Relaxed point defects in VTa2C3 (C2/m)

Each is one defect in a periodic cell, named by the atoms that it adds and removes. Nearby atoms may have rearranged, and its site needn't be the most stable one. Unless it was free, the lattice is the bulk crystal's, which may come from another functional.

One interstitial H atom (C24HTa16V8, net moment 0.3 μB), relaxed in r2SCAN with the lattice free:
49
Lattice="0.901 -4.6818 5.0478 -8.0746 4.6843 -0.0078 -6.2848 -4.6882 -5.0604" pbc="T T T"
V -8.968 -3.118 -5.051
Ta -12.564 -0.024 -2.55
Ta -12.594 -3.096 -2.539
Ta -7.187 -3.102 -2.522
Ta -9.87 -1.587 -2.531
Ta -4.498 -1.583 -2.529
Ta -7.186 0.007 -2.529
Ta -9.877 1.583 -2.512
C -6.304 -7.802 -1.25
C -11.674 -1.566 -1.257
C -8.963 0.001 -1.251
C -6.274 -4.686 -1.247
C -8.994 -3.105 -1.247
C -3.608 -3.114 -1.248
C -6.295 -1.582 -1.247
C -3.581 -0.01 -1.244
C -6.295 1.562 -1.248
C -8.985 3.099 -1.245
H -11.29 -4.693 -0.232
V -5.37 -6.251 -0.007
Ta -8.099 -4.685 -0.003
Ta -2.692 -4.67 0.001
V -5.382 -3.145 -0.012
V -10.71 -2.911 0.025
V -8.075 -1.581 0.006
V -2.705 -1.558 0.005
Ta -5.384 -0.014 -0.003
Ta -0.089 -0.007 0.017
V -8.035 1.58 0.029
V -5.314 2.901 0.042
C -4.475 -7.791 1.229
C -7.166 -6.251 1.237
C -9.9 -4.68 1.212
C -4.503 -4.68 1.236
C -7.177 -3.121 1.232
C -1.786 -3.103 1.246
C -4.477 -1.587 1.24
C -9.848 -1.548 1.247
C -7.187 -0.002 1.244
C -1.807 -0.004 1.241
C -7.166 3.112 1.228
C -4.472 1.552 1.25
Ta -0.914 -4.702 2.51
Ta -3.589 -3.107 2.534
Ta -6.295 -1.597 2.484
Ta -3.567 0.025 2.451
Ta -0.9 -1.587 2.552
C -2.714 -1.582 3.815
C -5.376 -0.011 3.772
